Relaxed surfaces of PdZnTi4Ga10 (P4/mmm)

Miller indices refer to the conventional cell with roughly a = 5.6 Å, c = 7.7 Å. A slab's termination, or an adsorbate's site, needn't be the most stable one. Unless it was free, the lattice is the bulk crystal's, which may come from another functional.

A (101) slab (20 Ga, 2 Pd, 8 Ti and 2 Zn atoms), relaxed in RPBE with the first 16 atoms held:
32
Lattice="5.713 0 0 0 9.7484 0 0 0 21.7366" pbc="T T F"
Ga 1.412 7.109 9.639
Ga 4.301 7.109 9.639
Ti 0 4.726 9.698
Zn 2.856 4.726 9.698
Ga 0 9.601 9.698
Ti 2.856 9.601 9.698
Ga 1.412 2.344 9.757
Ga 4.301 2.344 9.757
Ga 1.412 0.689 12.046
Ga 4.301 0.689 12.046
Pd 0 3.052 12.013
Ti 2.856 3.052 12.013
Ga 1.412 5.416 11.979
Ga 4.301 5.416 11.979
Ti 0 7.926 12.013
Ga 2.856 7.926 12.013
Ga 1.386 8.696 7.137
Ga 4.327 8.696 7.137
Ga 2.856 1.46 7.175
Ga 1.419 3.941 7.189
Ga 4.294 3.941 7.189
Pd 0 6.291 7.422
Ti 2.856 6.346 7.503
Ti 0 1.457 7.59
Ti 2.856 6.276 14.089
Ti 0 1.337 14.228
Ga 1.402 3.763 14.492
Ga 4.311 3.763 14.492
Ga 0 6.282 14.522
Zn 2.856 1.362 14.573
Ga 1.446 8.745 14.601
Ga 4.267 8.745 14.601

A (101) slab (20 Ga, 2 Pd, 8 Ti and 2 Zn atoms), relaxed in RPBE with the first 16 atoms held:
32
Lattice="5.713 0 0 0 9.7484 0 0 0 21.7366" pbc="T T F"
Ga 2.856 1.46 5.925
Ga 1.419 3.941 5.939
Ga 4.294 3.941 5.939
Ga 1.386 8.696 5.887
Ga 4.327 8.696 5.887
Pd 0 6.291 6.172
Ti 0 1.457 6.34
Ti 2.856 6.346 6.253
Ti 0 4.726 8.448
Zn 2.856 4.726 8.448
Ga 1.412 7.109 8.389
Ga 4.301 7.109 8.389
Ga 0 9.601 8.448
Ti 2.856 9.601 8.448
Ga 1.412 2.344 8.507
Ga 4.301 2.344 8.507
Ti 0 7.921 10.629
Ti 2.856 3.049 10.718
Ga 1.444 0.643 10.844
Ga 4.269 0.643 10.844
Ga 1.369 5.39 10.772
Ga 4.344 5.39 10.772
Ga 2.856 7.981 10.795
Pd 0 3.015 10.873
Ti 2.856 6.267 12.841
Ti 0 1.324 13.015
Ga 1.417 3.745 13.268
Ga 4.296 3.745 13.268
Ga 0 6.283 13.273
Zn 2.856 1.349 13.376
Ga 1.434 8.722 13.354
Ga 4.279 8.722 13.354

A (101) slab (20 Ga, 2 Pd, 8 Ti and 2 Zn atoms), relaxed in RPBE with the first 16 atoms held:
32
Lattice="5.713 0 0 0 9.7484 0 0 0 21.7366" pbc="T T F"
Zn 2.856 1.362 5.914
Ga 1.446 8.745 5.885
Ga 4.267 8.745 5.885
Ga 1.402 3.763 5.995
Ga 4.311 3.763 5.995
Ga 0 6.282 5.965
Ti 0 1.337 6.258
Ti 2.856 6.276 6.397
Ga 1.412 0.689 8.44
Ga 4.301 0.689 8.44
Pd 0 3.052 8.474
Ti 2.856 3.052 8.474
Ga 1.412 5.416 8.507
Ga 4.301 5.416 8.507
Ti 0 7.926 8.474
Ga 2.856 7.926 8.474
Ti 2.856 9.609 10.663
Ga 1.441 2.349 10.768
Ga 4.272 2.349 10.768
Zn 2.856 4.685 10.821
Ti 0 4.76 10.825
Ga 0 9.554 10.807
Ga 1.417 7.165 10.855
Ga 4.296 7.165 10.855
Ti 0 1.452 12.903
Ti 2.856 6.347 12.981
Pd 0 6.323 13.072
Ga 2.856 1.446 13.315
Ga 1.418 3.951 13.319
Ga 4.295 3.951 13.319
Ga 1.399 8.712 13.353
Ga 4.314 8.712 13.353

A (101) slab with H added as an adsorbate (20 Ga, 1 H, 2 Pd, 8 Ti and 2 Zn atoms), relaxed in RPBE with the first 16 atoms held:
33
Lattice="5.713 0 0 0 9.7484 0 0 0 21.7366" pbc="T T F"
Zn 2.856 1.362 5.914
Ga 1.446 8.745 5.885
Ga 4.267 8.745 5.885
Ga 1.402 3.763 5.995
Ga 4.311 3.763 5.995
Ga 0 6.282 5.965
Ti 0 1.337 6.258
Ti 2.856 6.276 6.397
Ga 1.412 0.689 8.44
Ga 4.301 0.689 8.44
Pd 0 3.052 8.474
Ti 2.856 3.052 8.474
Ga 1.412 5.416 8.507
Ga 4.301 5.416 8.507
Ti 0 7.926 8.474
Ga 2.856 7.926 8.474
Ga 1.437 2.335 10.727
Ti 2.862 9.599 10.656
Ga 4.276 2.36 10.778
Zn 2.85 4.693 10.844
Ti 0.007 4.762 10.799
Ga 0.003 9.56 10.814
Ga 1.411 7.158 10.89
Ga 4.302 7.155 10.877
Ti 0.044 1.491 12.904
Ti 2.885 6.355 13.016
Pd 5.701 6.413 13.179
Ga 2.931 1.446 13.335
Ga 1.487 3.887 13.26
Ga 4.352 3.984 13.311
Ga 1.427 8.773 13.346
Ga 4.33 8.747 13.364
H 1.413 5.731 14.114

A (101) slab with H added as an adsorbate (20 Ga, 1 H, 2 Pd, 8 Ti and 2 Zn atoms), relaxed in RPBE with the first 16 atoms held:
33
Lattice="5.713 0 0 0 9.7484 0 0 0 21.7366" pbc="T T F"
Ga 2.856 1.46 5.925
Ga 1.419 3.941 5.939
Ga 4.294 3.941 5.939
Ga 1.386 8.696 5.887
Ga 4.327 8.696 5.887
Pd 0 6.291 6.172
Ti 0 1.457 6.34
Ti 2.856 6.346 6.253
Ti 0 4.726 8.448
Zn 2.856 4.726 8.448
Ga 1.412 7.109 8.389
Ga 4.301 7.109 8.389
Ga 0 9.601 8.448
Ti 2.856 9.601 8.448
Ga 1.412 2.344 8.507
Ga 4.301 2.344 8.507
Ti 0.005 7.929 10.639
Ti 2.832 3.046 10.732
Ga 1.466 0.65 10.833
Ga 4.307 0.652 10.837
Pd 5.657 3.032 10.846
Ga 1.369 5.395 10.754
Ga 4.33 5.396 10.756
Ga 2.873 7.981 10.767
Ti 2.855 6.279 12.839
Ti 0.075 1.286 13.042
Ga 1.423 3.786 13.207
Zn 2.997 1.456 13.306
Ga 4.332 3.749 13.284
Ga 5.66 6.221 13.273
Ga 1.362 8.551 13.29
Ga 4.267 8.724 13.339
H 1.558 0.655 14.063
